Relaxed structures from a DFT study of these cases:
- 1-octanethiol adsorbed on bare TiN(100)
- the reaction OctSH → C8H17S* + H* (by S-H scission, with the H going to the surface's N; OctSH = 1-octanethiol) on bare TiN(100)
- the reaction OctSH → C8H17S* + H* (by S-H scission, on the surface's metal atoms; OctSH = 1-octanethiol) on bare TiN(100)

They can include metastable forms and reference structures, such as a clean host or a free molecule. Learned potentials proposed many of the starting structures, and made any amorphous part.

A slab (C8H18N80STi80), relaxed in r2SCAN+rVV10 with the first 80 atoms held:
187
Lattice="13.3585 0 0 0 13.3585 0 0 0 30" pbc="T T F"
N 0 0 6
N 6.679 0 6
Ti 4.676 0.668 6
Ti 11.355 0.668 6
N 2.672 1.336 6
N 9.351 1.336 6
Ti 0.668 2.004 6
Ti 7.347 2.004 6
N 5.343 2.672 6
N 12.023 2.672 6
Ti 3.34 3.34 6
Ti 10.019 3.34 6
N 1.336 4.008 6
N 8.015 4.008 6
Ti 6.011 4.676 6
Ti 12.691 4.676 6
N 4.008 5.343 6
N 10.687 5.343 6
Ti 2.004 6.011 6
Ti 8.683 6.011 6
N 0 6.679 6
N 6.679 6.679 6
Ti 4.676 7.347 6
Ti 11.355 7.347 6
N 2.672 8.015 6
N 9.351 8.015 6
Ti 0.668 8.683 6
Ti 7.347 8.683 6
N 5.343 9.351 6
N 12.023 9.351 6
Ti 3.34 10.019 6
Ti 10.019 10.019 6
N 1.336 10.687 6
N 8.015 10.687 6
Ti 6.011 11.355 6
Ti 12.691 11.355 6
N 4.008 12.023 6
N 10.687 12.023 6
Ti 2.004 12.691 6
Ti 8.683 12.691 6
Ti 0 0 8.112
Ti 6.679 0 8.112
N 4.676 0.668 8.112
N 11.355 0.668 8.112
Ti 2.672 1.336 8.112
Ti 9.351 1.336 8.112
N 0.668 2.004 8.112
N 7.347 2.004 8.112
Ti 5.343 2.672 8.112
Ti 12.023 2.672 8.112
N 3.34 3.34 8.112
N 10.019 3.34 8.112
Ti 1.336 4.008 8.112
Ti 8.015 4.008 8.112
N 6.011 4.676 8.112
N 12.691 4.676 8.112
Ti 4.008 5.343 8.112
Ti 10.687 5.343 8.112
N 2.004 6.011 8.112
N 8.683 6.011 8.112
Ti 0 6.679 8.112
Ti 6.679 6.679 8.112
N 4.676 7.347 8.112
N 11.355 7.347 8.112
Ti 2.672 8.015 8.112
Ti 9.351 8.015 8.112
N 0.668 8.683 8.112
N 7.347 8.683 8.112
Ti 5.343 9.351 8.112
Ti 12.023 9.351 8.112
N 3.34 10.019 8.112
N 10.019 10.019 8.112
Ti 1.336 10.687 8.112
Ti 8.015 10.687 8.112
N 6.011 11.355 8.112
N 12.691 11.355 8.112
Ti 4.008 12.023 8.112
Ti 10.687 12.023 8.112
N 2.004 12.691 8.112
N 8.683 12.691 8.112
N 0 0.001 10.237
N 6.68 -0.001 10.238
Ti 4.679 0.667 10.225
Ti 11.373 0.662 10.236
N 2.673 1.335 10.239
N 9.354 1.335 10.24
Ti 0.662 1.985 10.238
Ti 7.344 2.006 10.222
N 5.342 2.673 10.239
N 12.023 2.672 10.241
Ti 3.339 3.343 10.225
Ti 10.017 3.34 10.225
N 1.335 4.004 10.237
N 8.014 4.007 10.239
Ti 6.012 4.675 10.227
Ti 12.693 4.677 10.227
N 4.008 5.343 10.237
N 10.687 5.342 10.239
Ti 2.006 6.016 10.224
Ti 8.683 6.011 10.226
N -0.001 6.68 10.237
N 6.68 6.679 10.24
Ti 4.674 7.346 10.229
Ti 11.352 7.343 10.223
N 2.672 8.017 10.236
N 9.35 8.014 10.238
Ti 0.667 8.682 10.228
Ti 7.347 8.683 10.226
N 5.344 9.35 10.239
N 12.023 9.355 10.239
Ti 3.341 10.019 10.228
Ti 10.018 10.018 10.225
N 1.336 10.686 10.236
N 8.017 10.687 10.238
Ti 6.015 11.352 10.222
Ti 12.697 11.374 10.239
N 4.005 12.024 10.24
N 10.686 12.022 10.241
Ti 1.986 12.696 10.236
Ti 8.682 12.693 10.225
Ti 6.68 0.001 12.235
Ti 2.678 1.339 12.231
Ti 9.35 1.335 12.234
Ti 5.345 2.672 12.234
Ti 12.018 2.678 12.235
Ti 1.338 4.007 12.231
Ti 8.015 4.007 12.235
Ti 4.007 5.343 12.235
Ti 10.686 5.345 12.236
Ti -0.001 6.678 12.233
Ti 6.679 6.679 12.237
Ti 2.673 8.012 12.236
Ti 9.351 8.015 12.235
Ti 12.018 9.349 12.231
Ti 5.344 9.351 12.236
Ti 1.338 10.68 12.23
Ti 8.014 10.686 12.235
Ti 4.012 12.023 12.231
Ti 10.681 12.022 12.237
Ti 13.357 0 12.317
N 4.676 0.668 12.394
N 11.341 0.672 12.381
N 0.674 2.018 12.381
N 7.347 2.004 12.39
N 3.341 3.339 12.384
N 10.018 3.341 12.39
N 6.012 4.675 12.393
N 12.69 4.677 12.394
N 2.004 6.011 12.382
N 8.682 6.011 12.391
N 4.676 7.347 12.393
N 11.354 7.347 12.391
N 0.668 8.682 12.389
N 7.347 8.682 12.391
N 3.341 10.019 12.393
N 10.017 10.018 12.391
N 12.684 11.342 12.384
N 6.012 11.355 12.391
N 2.016 12.686 12.384
N 8.682 12.69 12.39
H 0.169 10.707 14.763
H 1.42 3.425 14.89
H 3.369 5.045 14.866
S 13.295 0.089 15.008
H 2.914 7.508 14.955
H 2.515 9.957 15.042
H 2.096 12.411 14.954
H 1.019 5.879 15.053
H 0.561 8.33 15.082
H 0.601 1.25 15.16
H 2.896 2.713 15.545
C 1.249 12.342 15.642
C 2.147 3.491 15.711
C 0.709 10.921 15.696
C 2.77 4.877 15.772
C 1.727 5.979 15.887
C 2.313 7.382 15.871
C 1.245 8.465 15.931
C 1.808 9.88 15.879
H 13.324 10.838 16.496
H 1.606 3.263 16.634
H 3.471 4.936 16.611
H 1.551 12.693 16.63
H 3.019 7.503 16.701
H 1.142 5.834 16.804
H 0.643 8.339 16.839
H 2.383 10.091 16.788

A slab (C8H18N80STi80), relaxed in r2SCAN+rVV10 with the first 80 atoms held:
187
Lattice="13.3585 0 0 0 13.3585 0 0 0 30" pbc="T T F"
N 0 0 6
N 6.679 0 6
Ti 4.676 0.668 6
Ti 11.355 0.668 6
N 2.672 1.336 6
N 9.351 1.336 6
Ti 0.668 2.004 6
Ti 7.347 2.004 6
N 5.343 2.672 6
N 12.023 2.672 6
Ti 3.34 3.34 6
Ti 10.019 3.34 6
N 1.336 4.008 6
N 8.015 4.008 6
Ti 6.011 4.676 6
Ti 12.691 4.676 6
N 4.008 5.343 6
N 10.687 5.343 6
Ti 2.004 6.011 6
Ti 8.683 6.011 6
N 0 6.679 6
N 6.679 6.679 6
Ti 4.676 7.347 6
Ti 11.355 7.347 6
N 2.672 8.015 6
N 9.351 8.015 6
Ti 0.668 8.683 6
Ti 7.347 8.683 6
N 5.343 9.351 6
N 12.023 9.351 6
Ti 3.34 10.019 6
Ti 10.019 10.019 6
N 1.336 10.687 6
N 8.015 10.687 6
Ti 6.011 11.355 6
Ti 12.691 11.355 6
N 4.008 12.023 6
N 10.687 12.023 6
Ti 2.004 12.691 6
Ti 8.683 12.691 6
Ti 0 0 8.112
Ti 6.679 0 8.112
N 4.676 0.668 8.112
N 11.355 0.668 8.112
Ti 2.672 1.336 8.112
Ti 9.351 1.336 8.112
N 0.668 2.004 8.112
N 7.347 2.004 8.112
Ti 5.343 2.672 8.112
Ti 12.023 2.672 8.112
N 3.34 3.34 8.112
N 10.019 3.34 8.112
Ti 1.336 4.008 8.112
Ti 8.015 4.008 8.112
N 6.011 4.676 8.112
N 12.691 4.676 8.112
Ti 4.008 5.343 8.112
Ti 10.687 5.343 8.112
N 2.004 6.011 8.112
N 8.683 6.011 8.112
Ti 0 6.679 8.112
Ti 6.679 6.679 8.112
N 4.676 7.347 8.112
N 11.355 7.347 8.112
Ti 2.672 8.015 8.112
Ti 9.351 8.015 8.112
N 0.668 8.683 8.112
N 7.347 8.683 8.112
Ti 5.343 9.351 8.112
Ti 12.023 9.351 8.112
N 3.34 10.019 8.112
N 10.019 10.019 8.112
Ti 1.336 10.687 8.112
Ti 8.015 10.687 8.112
N 6.011 11.355 8.112
N 12.691 11.355 8.112
Ti 4.008 12.023 8.112
Ti 10.687 12.023 8.112
N 2.004 12.691 8.112
N 8.683 12.691 8.112
N 0.002 -0.001 10.236
N 6.679 0 10.241
Ti 4.681 0.686 10.239
Ti 11.358 0.668 10.226
N 2.671 1.336 10.233
N 9.347 1.336 10.238
Ti 0.666 2.005 10.225
Ti 7.33 2.01 10.241
N 5.343 2.672 10.236
N 12.022 2.673 10.235
Ti 3.355 3.335 10.236
Ti 10.018 3.335 10.227
N 1.339 4.008 10.237
N 8.015 4.008 10.242
Ti 6.005 4.655 10.237
Ti 12.687 4.678 10.225
N 4.008 5.345 10.239
N 10.685 5.342 10.239
Ti 2.002 6.012 10.225
Ti 8.683 6.014 10.226
N 0 6.68 10.239
N 6.679 6.675 10.242
Ti 4.678 7.35 10.224
Ti 11.356 7.348 10.225
N 2.672 8.014 10.239
N 9.351 8.016 10.238
Ti 0.668 8.684 10.226
Ti 7.349 8.686 10.222
N 5.343 9.352 10.238
N 12.023 9.351 10.239
Ti 3.337 10.016 10.223
Ti 10.02 10.018 10.226
N 1.336 10.687 10.239
N 8.016 10.689 10.239
Ti 6.011 11.354 10.225
Ti 12.691 11.355 10.226
N 4.009 12.026 10.241
N 10.687 12.023 10.238
Ti 2.004 12.69 10.226
Ti 8.684 12.693 10.227
Ti 0 -0.001 12.232
Ti 2.665 1.333 12.229
Ti 9.352 1.335 12.239
Ti 12.022 2.672 12.234
Ti 1.332 4.01 12.228
Ti 8.02 4.011 12.235
Ti 10.688 5.346 12.235
Ti 4.007 5.352 12.231
Ti 0 6.678 12.236
Ti 6.682 6.681 12.235
Ti 2.669 8.016 12.235
Ti 9.351 8.015 12.235
Ti 5.343 9.351 12.235
Ti 12.024 9.35 12.236
Ti 1.338 10.688 12.235
Ti 8.016 10.685 12.234
Ti 4.009 12.022 12.234
Ti 10.688 12.022 12.233
Ti 6.683 13.354 12.239
Ti 5.339 2.666 12.314
N 4.672 0.652 12.382
N 11.356 0.668 12.382
N 0.667 2.004 12.38
N 7.359 2 12.394
N 3.325 3.343 12.377
N 10.02 3.342 12.387
N 6.014 4.688 12.39
N 12.69 4.676 12.394
N 2.004 6.012 12.395
N 8.684 6.012 12.394
N 4.675 7.349 12.391
N 11.355 7.348 12.391
N 0.668 8.684 12.391
N 7.348 8.683 12.39
N 3.34 10.018 12.391
N 10.02 10.019 12.392
N 6.013 11.353 12.391
N 12.691 11.355 12.393
N 2.003 12.689 12.393
N 8.686 12.688 12.384
H 2.806 1.4 14.684
H 9.615 1.71 14.729
H 12.029 2.415 14.846
H 0.445 0.685 14.939
H 3.368 3.914 14.913
S 5.351 2.563 14.999
H 1.049 3.146 14.951
H 8.87 12.666 15.123
H 11.365 13.342 15.072
H 6.02 3.705 15.245
C 2.727 1.981 15.616
C 3.716 3.135 15.595
H 7.677 0.471 15.701
C 9.721 1.211 15.707
C 0.269 1.34 15.805
C 12.189 1.838 15.772
C 1.292 2.468 15.782
C 8.693 0.1 15.855
C 11.156 0.724 15.856
H 2.99 1.275 16.411
H 9.524 2.002 16.441
H 12.027 2.554 16.588
H 3.845 3.553 16.594
H 0.424 0.716 16.693
H 1.208 3.064 16.698
H 11.264 0.2 16.814
H 8.741 13.015 16.853

A slab (C8H18N80STi80), relaxed in r2SCAN+rVV10 with the first 80 atoms held:
187
Lattice="13.3585 0 0 0 13.3585 0 0 0 30" pbc="T T F"
N 0 0 6
N 6.679 0 6
Ti 4.676 0.668 6
Ti 11.355 0.668 6
N 2.672 1.336 6
N 9.351 1.336 6
Ti 0.668 2.004 6
Ti 7.347 2.004 6
N 5.343 2.672 6
N 12.023 2.672 6
Ti 3.34 3.34 6
Ti 10.019 3.34 6
N 1.336 4.008 6
N 8.015 4.008 6
Ti 6.011 4.676 6
Ti 12.691 4.676 6
N 4.008 5.343 6
N 10.687 5.343 6
Ti 2.004 6.011 6
Ti 8.683 6.011 6
N 0 6.679 6
N 6.679 6.679 6
Ti 4.676 7.347 6
Ti 11.355 7.347 6
N 2.672 8.015 6
N 9.351 8.015 6
Ti 0.668 8.683 6
Ti 7.347 8.683 6
N 5.343 9.351 6
N 12.023 9.351 6
Ti 3.34 10.019 6
Ti 10.019 10.019 6
N 1.336 10.687 6
N 8.015 10.687 6
Ti 6.011 11.355 6
Ti 12.691 11.355 6
N 4.008 12.023 6
N 10.687 12.023 6
Ti 2.004 12.691 6
Ti 8.683 12.691 6
Ti 0 0 8.112
Ti 6.679 0 8.112
N 4.676 0.668 8.112
N 11.355 0.668 8.112
Ti 2.672 1.336 8.112
Ti 9.351 1.336 8.112
N 0.668 2.004 8.112
N 7.347 2.004 8.112
Ti 5.343 2.672 8.112
Ti 12.023 2.672 8.112
N 3.34 3.34 8.112
N 10.019 3.34 8.112
Ti 1.336 4.008 8.112
Ti 8.015 4.008 8.112
N 6.011 4.676 8.112
N 12.691 4.676 8.112
Ti 4.008 5.343 8.112
Ti 10.687 5.343 8.112
N 2.004 6.011 8.112
N 8.683 6.011 8.112
Ti 0 6.679 8.112
Ti 6.679 6.679 8.112
N 4.676 7.347 8.112
N 11.355 7.347 8.112
Ti 2.672 8.015 8.112
Ti 9.351 8.015 8.112
N 0.668 8.683 8.112
N 7.347 8.683 8.112
Ti 5.343 9.351 8.112
Ti 12.023 9.351 8.112
N 3.34 10.019 8.112
N 10.019 10.019 8.112
Ti 1.336 10.687 8.112
Ti 8.015 10.687 8.112
N 6.011 11.355 8.112
N 12.691 11.355 8.112
Ti 4.008 12.023 8.112
Ti 10.687 12.023 8.112
N 2.004 12.691 8.112
N 8.683 12.691 8.112
N 0 0 10.237
N 6.679 0 10.238
Ti 4.678 0.665 10.225
Ti 11.374 0.662 10.242
N 2.672 1.336 10.241
N 9.355 1.335 10.241
Ti 0.661 1.986 10.235
Ti 7.343 2.006 10.222
N 5.342 2.672 10.238
N 12.023 2.672 10.236
Ti 3.341 3.341 10.225
Ti 10.018 3.34 10.228
N 1.336 4.005 10.239
N 8.015 4.008 10.24
Ti 6.012 4.676 10.226
Ti 12.692 4.677 10.228
N 4.008 5.344 10.238
N 10.687 5.341 10.236
Ti 2.007 6.016 10.222
Ti 8.685 6.012 10.229
N 0.001 6.68 10.238
N 6.68 6.679 10.24
Ti 4.675 7.347 10.226
Ti 11.352 7.343 10.224
N 2.672 8.018 10.239
N 9.35 8.015 10.236
Ti 0.666 8.683 10.227
Ti 7.347 8.683 10.227
N 5.343 9.351 10.239
N 12.024 9.354 10.237
Ti 3.341 10.019 10.225
Ti 10.019 10.016 10.224
N 1.336 10.686 10.241
N 8.017 10.686 10.238
Ti 6.014 11.353 10.222
Ti 12.697 11.372 10.233
N 4.003 12.024 10.242
N 10.686 12.023 10.24
Ti 1.984 12.697 10.241
Ti 8.68 12.692 10.224
Ti 6.679 0 12.235
Ti 2.679 1.339 12.234
Ti 9.348 1.336 12.233
Ti 5.345 2.673 12.235
Ti 12.022 2.677 12.231
Ti 1.342 4.011 12.23
Ti 8.014 4.008 12.236
Ti 4.008 5.344 12.235
Ti 10.685 5.346 12.236
Ti 0.001 6.681 12.233
Ti 6.68 6.68 12.236
Ti 2.672 8.014 12.236
Ti 9.352 8.017 12.235
Ti 5.344 9.351 12.236
Ti 12.021 9.352 12.232
Ti 1.338 10.681 12.237
Ti 8.013 10.686 12.234
Ti 4.008 12.023 12.236
Ti 10.68 12.018 12.233
Ti 13.357 13.355 12.318
N 4.677 0.669 12.392
N 11.342 0.673 12.392
N 0.676 2.015 12.377
N 7.347 2.004 12.391
N 3.342 3.341 12.391
N 10.018 3.34 12.393
N 6.012 4.676 12.391
N 12.691 4.676 12.389
N 2.004 6.012 12.392
N 8.682 6.012 12.393
N 4.676 7.347 12.391
N 11.355 7.347 12.38
N 0.668 8.682 12.393
N 7.346 8.684 12.392
N 3.341 10.018 12.39
N 10.017 10.019 12.381
N 12.684 11.34 12.366
N 6.011 11.355 12.39
N 2.018 12.687 12.395
N 8.682 12.69 12.394
H 13.119 2.581 14.677
H 10.026 8.269 14.806
H 10.45 5.81 14.923
H 11.995 9.892 14.869
H 11.25 0.846 15.043
H 12.366 7.424 15.045
S 13.323 13.117 14.985
H 10.806 3.351 15.064
H 12.789 4.97 15.06
H 1.081 0.39 15.399
H 10.501 10.605 15.476
C 12.639 2.393 15.646
C 12.131 0.962 15.68
C 10.609 8.443 15.722
C 11.242 9.825 15.665
C 11.046 5.932 15.844
C 11.542 3.428 15.875
C 12.107 4.844 15.911
C 11.64 7.333 15.864
H 0.072 2.514 16.396
H 9.891 8.393 16.547
H 11.76 10.062 16.597
H 11.872 0.647 16.692
H 10.331 5.816 16.668
H 11.002 3.214 16.805
H 12.711 4.976 16.816
H 12.207 7.477 16.792

A slab (C8H18N80STi80), relaxed in r2SCAN+rVV10 with the first 80 atoms held:
187
Lattice="13.3585 0 0 0 13.3585 0 0 0 30" pbc="T T F"
N 0 0 6
N 6.679 0 6
Ti 4.676 0.668 6
Ti 11.355 0.668 6
N 2.672 1.336 6
N 9.351 1.336 6
Ti 0.668 2.004 6
Ti 7.347 2.004 6
N 5.343 2.672 6
N 12.023 2.672 6
Ti 3.34 3.34 6
Ti 10.019 3.34 6
N 1.336 4.008 6
N 8.015 4.008 6
Ti 6.011 4.676 6
Ti 12.691 4.676 6
N 4.008 5.343 6
N 10.687 5.343 6
Ti 2.004 6.011 6
Ti 8.683 6.011 6
N 0 6.679 6
N 6.679 6.679 6
Ti 4.676 7.347 6
Ti 11.355 7.347 6
N 2.672 8.015 6
N 9.351 8.015 6
Ti 0.668 8.683 6
Ti 7.347 8.683 6
N 5.343 9.351 6
N 12.023 9.351 6
Ti 3.34 10.019 6
Ti 10.019 10.019 6
N 1.336 10.687 6
N 8.015 10.687 6
Ti 6.011 11.355 6
Ti 12.691 11.355 6
N 4.008 12.023 6
N 10.687 12.023 6
Ti 2.004 12.691 6
Ti 8.683 12.691 6
Ti 0 0 8.112
Ti 6.679 0 8.112
N 4.676 0.668 8.112
N 11.355 0.668 8.112
Ti 2.672 1.336 8.112
Ti 9.351 1.336 8.112
N 0.668 2.004 8.112
N 7.347 2.004 8.112
Ti 5.343 2.672 8.112
Ti 12.023 2.672 8.112
N 3.34 3.34 8.112
N 10.019 3.34 8.112
Ti 1.336 4.008 8.112
Ti 8.015 4.008 8.112
N 6.011 4.676 8.112
N 12.691 4.676 8.112
Ti 4.008 5.343 8.112
Ti 10.687 5.343 8.112
N 2.004 6.011 8.112
N 8.683 6.011 8.112
Ti 0 6.679 8.112
Ti 6.679 6.679 8.112
N 4.676 7.347 8.112
N 11.355 7.347 8.112
Ti 2.672 8.015 8.112
Ti 9.351 8.015 8.112
N 0.668 8.683 8.112
N 7.347 8.683 8.112
Ti 5.343 9.351 8.112
Ti 12.023 9.351 8.112
N 3.34 10.019 8.112
N 10.019 10.019 8.112
Ti 1.336 10.687 8.112
Ti 8.015 10.687 8.112
N 6.011 11.355 8.112
N 12.691 11.355 8.112
Ti 4.008 12.023 8.112
Ti 10.687 12.023 8.112
N 2.004 12.691 8.112
N 8.683 12.691 8.112
N 0.001 0 10.236
N 6.68 0 10.238
Ti 4.678 0.668 10.226
Ti 11.373 0.661 10.239
N 2.672 1.336 10.241
N 9.355 1.335 10.241
Ti 0.662 1.985 10.237
Ti 7.344 2.006 10.224
N 5.342 2.672 10.238
N 12.023 2.671 10.242
Ti 3.34 3.343 10.226
Ti 10.018 3.339 10.225
N 1.335 4.004 10.243
N 8.015 4.007 10.239
Ti 6.012 4.675 10.227
Ti 12.692 4.676 10.225
N 4.008 5.344 10.235
N 10.687 5.341 10.238
Ti 2.006 6.016 10.224
Ti 8.684 6.012 10.227
N 0 6.679 10.239
N 6.68 6.68 10.239
Ti 4.675 7.347 10.227
Ti 11.352 7.343 10.223
N 2.672 8.017 10.234
N 9.351 8.015 10.239
Ti 0.667 8.683 10.228
Ti 7.348 8.683 10.226
N 5.344 9.351 10.238
N 12.023 9.354 10.24
Ti 3.34 10.019 10.227
Ti 10.018 10.018 10.226
N 1.336 10.686 10.232
N 8.017 10.687 10.238
Ti 6.017 11.353 10.223
Ti 12.698 11.373 10.239
N 4.005 12.024 10.239
N 10.686 12.022 10.241
Ti 1.986 12.695 10.235
Ti 8.682 12.693 10.226
Ti 6.679 0.001 12.235
Ti 2.677 1.341 12.233
Ti 9.35 1.335 12.236
Ti 5.345 2.674 12.235
Ti 12.02 2.676 12.235
Ti 1.336 4.01 12.236
Ti 8.016 4.007 12.235
Ti 4.007 5.345 12.232
Ti 10.686 5.344 12.235
Ti -0.001 6.679 12.235
Ti 6.679 6.68 12.236
Ti 2.672 8.015 12.233
Ti 9.351 8.014 12.235
Ti 12.02 9.349 12.233
Ti 5.345 9.351 12.234
Ti 1.339 10.681 12.229
Ti 8.013 10.686 12.235
Ti 4.013 12.022 12.229
Ti 10.681 12.021 12.238
Ti 0.001 13.353 12.314
N 4.676 0.668 12.395
N 11.342 0.671 12.39
N 0.673 2.016 12.39
N 7.347 2.005 12.392
N 3.341 3.341 12.392
N 10.019 3.341 12.391
N 6.012 4.677 12.383
N 12.69 4.676 12.392
N 2.002 6.012 12.391
N 8.683 6.011 12.392
N 4.675 7.347 12.384
N 11.354 7.347 12.39
N 0.666 8.681 12.388
N 7.346 8.683 12.393
N 3.341 10.018 12.387
N 10.017 10.017 12.391
N 12.684 11.34 12.38
N 6.012 11.355 12.392
N 2.018 12.686 12.378
N 8.682 12.69 12.39
H 0.973 10.675 14.617
H 2.161 8.526 14.825
H 3.36 6.318 14.929
H 2.294 12.862 14.935
H 4.554 4.065 14.976
H 5.841 6.258 14.955
S 13.288 13.278 15
H 4.649 8.478 15.053
H 3.444 10.682 15.065
H 0.258 1.2 15.257
C 1.385 11.014 15.581
C 1.491 12.53 15.598
H 6.14 3.929 15.738
C 5.161 4.406 15.822
C 5.273 5.924 15.835
C 3.917 6.616 15.831
C 2.65 8.819 15.769
C 2.731 10.339 15.825
C 4.006 8.135 15.877
H 0.65 10.683 16.323
H 1.987 8.452 16.562
H 1.675 12.893 16.61
H 4.684 4.04 16.735
H 5.849 6.249 16.708
H 3.32 6.257 16.68
H 4.504 8.447 16.803
H 3.13 10.653 16.797

A slab (C8H18N80STi80), relaxed in r2SCAN+rVV10 with the first 80 atoms held:
187
Lattice="13.3585 0 0 0 13.3585 0 0 0 30" pbc="T T F"
N 0 0 6
N 6.679 0 6
Ti 4.676 0.668 6
Ti 11.355 0.668 6
N 2.672 1.336 6
N 9.351 1.336 6
Ti 0.668 2.004 6
Ti 7.347 2.004 6
N 5.343 2.672 6
N 12.023 2.672 6
Ti 3.34 3.34 6
Ti 10.019 3.34 6
N 1.336 4.008 6
N 8.015 4.008 6
Ti 6.011 4.676 6
Ti 12.691 4.676 6
N 4.008 5.343 6
N 10.687 5.343 6
Ti 2.004 6.011 6
Ti 8.683 6.011 6
N 0 6.679 6
N 6.679 6.679 6
Ti 4.676 7.347 6
Ti 11.355 7.347 6
N 2.672 8.015 6
N 9.351 8.015 6
Ti 0.668 8.683 6
Ti 7.347 8.683 6
N 5.343 9.351 6
N 12.023 9.351 6
Ti 3.34 10.019 6
Ti 10.019 10.019 6
N 1.336 10.687 6
N 8.015 10.687 6
Ti 6.011 11.355 6
Ti 12.691 11.355 6
N 4.008 12.023 6
N 10.687 12.023 6
Ti 2.004 12.691 6
Ti 8.683 12.691 6
Ti 0 0 8.112
Ti 6.679 0 8.112
N 4.676 0.668 8.112
N 11.355 0.668 8.112
Ti 2.672 1.336 8.112
Ti 9.351 1.336 8.112
N 0.668 2.004 8.112
N 7.347 2.004 8.112
Ti 5.343 2.672 8.112
Ti 12.023 2.672 8.112
N 3.34 3.34 8.112
N 10.019 3.34 8.112
Ti 1.336 4.008 8.112
Ti 8.015 4.008 8.112
N 6.011 4.676 8.112
N 12.691 4.676 8.112
Ti 4.008 5.343 8.112
Ti 10.687 5.343 8.112
N 2.004 6.011 8.112
N 8.683 6.011 8.112
Ti 0 6.679 8.112
Ti 6.679 6.679 8.112
N 4.676 7.347 8.112
N 11.355 7.347 8.112
Ti 2.672 8.015 8.112
Ti 9.351 8.015 8.112
N 0.668 8.683 8.112
N 7.347 8.683 8.112
Ti 5.343 9.351 8.112
Ti 12.023 9.351 8.112
N 3.34 10.019 8.112
N 10.019 10.019 8.112
Ti 1.336 10.687 8.112
Ti 8.015 10.687 8.112
N 6.011 11.355 8.112
N 12.691 11.355 8.112
Ti 4.008 12.023 8.112
Ti 10.687 12.023 8.112
N 2.004 12.691 8.112
N 8.683 12.691 8.112
N 0 0 10.237
N 6.68 0 10.236
Ti 4.678 0.666 10.226
Ti 11.372 0.661 10.236
N 2.672 1.336 10.235
N 9.354 1.335 10.241
Ti 0.66 1.984 10.24
Ti 7.343 2.005 10.225
N 5.342 2.672 10.238
N 12.022 2.672 10.242
Ti 3.34 3.342 10.226
Ti 10.018 3.339 10.225
N 1.335 4.004 10.241
N 8.015 4.008 10.239
Ti 6.012 4.675 10.225
Ti 12.693 4.677 10.225
N 4.008 5.344 10.239
N 10.687 5.341 10.238
Ti 2.006 6.015 10.223
Ti 8.684 6.012 10.226
N 0 6.679 10.238
N 6.679 6.679 10.239
Ti 4.675 7.346 10.226
Ti 11.353 7.343 10.223
N 2.672 8.017 10.238
N 9.351 8.015 10.239
Ti 0.667 8.681 10.224
Ti 7.347 8.683 10.227
N 5.344 9.35 10.239
N 12.024 9.354 10.241
Ti 3.342 10.019 10.226
Ti 10.019 10.018 10.226
N 1.336 10.686 10.24
N 8.017 10.686 10.236
Ti 6.016 11.353 10.224
Ti 12.696 11.374 10.241
N 4.005 12.023 10.235
N 10.687 12.023 10.241
Ti 1.986 12.696 10.233
Ti 8.682 12.692 10.227
Ti 6.68 0.002 12.235
Ti 2.68 1.34 12.225
Ti 9.35 1.337 12.234
Ti 5.346 2.675 12.234
Ti 12.017 2.676 12.237
Ti 1.335 4.01 12.234
Ti 8.016 4.007 12.236
Ti 4.007 5.343 12.236
Ti 10.686 5.344 12.235
Ti 0 6.68 12.234
Ti 6.679 6.679 12.236
Ti 2.673 8.014 12.235
Ti 9.351 8.014 12.235
Ti 5.343 9.349 12.235
Ti 12.024 9.349 12.235
Ti 1.337 10.68 12.234
Ti 8.013 10.687 12.234
Ti 4.012 12.02 12.228
Ti 10.684 12.019 12.239
Ti -0.001 13.356 12.316
N 4.676 0.667 12.387
N 11.34 0.672 12.377
N 0.674 2.018 12.39
N 7.347 2.005 12.393
N 3.341 3.34 12.396
N 10.018 3.341 12.391
N 6.012 4.676 12.391
N 12.69 4.677 12.391
N 2.004 6.012 12.39
N 8.683 6.011 12.391
N 4.676 7.347 12.391
N 11.355 7.347 12.39
N 0.669 8.681 12.391
N 7.347 8.682 12.393
N 3.341 10.019 12.396
N 10.018 10.016 12.385
N 12.688 11.341 12.395
N 6.013 11.355 12.384
N 2.016 12.69 12.369
N 8.682 12.689 12.384
H 2.555 12.427 14.777
H 6.622 0.339 14.927
H 1.84 1.535 14.866
H 9.977 10.896 14.901
H 7.46 11.353 14.934
H 4.932 11.871 14.934
S 13.281 0.182 14.992
H 4.204 0.933 15.036
H 9.115 13.248 15.056
H 0.044 12.273 15.436
C 1.551 0.767 15.592
C 2.597 13.029 15.691
C 10.048 11.47 15.831
C 7.568 11.982 15.831
C 5.072 12.5 15.826
C 6.489 13.054 15.813
C 4.006 0.229 15.855
H 11.05 11.9 15.89
C 8.978 12.55 15.891
H 2.351 12.363 16.526
H 1.4 1.268 16.55
H 6.628 0.366 16.671
H 9.942 10.761 16.656
H 7.405 11.312 16.685
H 4.946 11.831 16.686
H 4.084 0.801 16.787
H 9.091 13.138 16.808
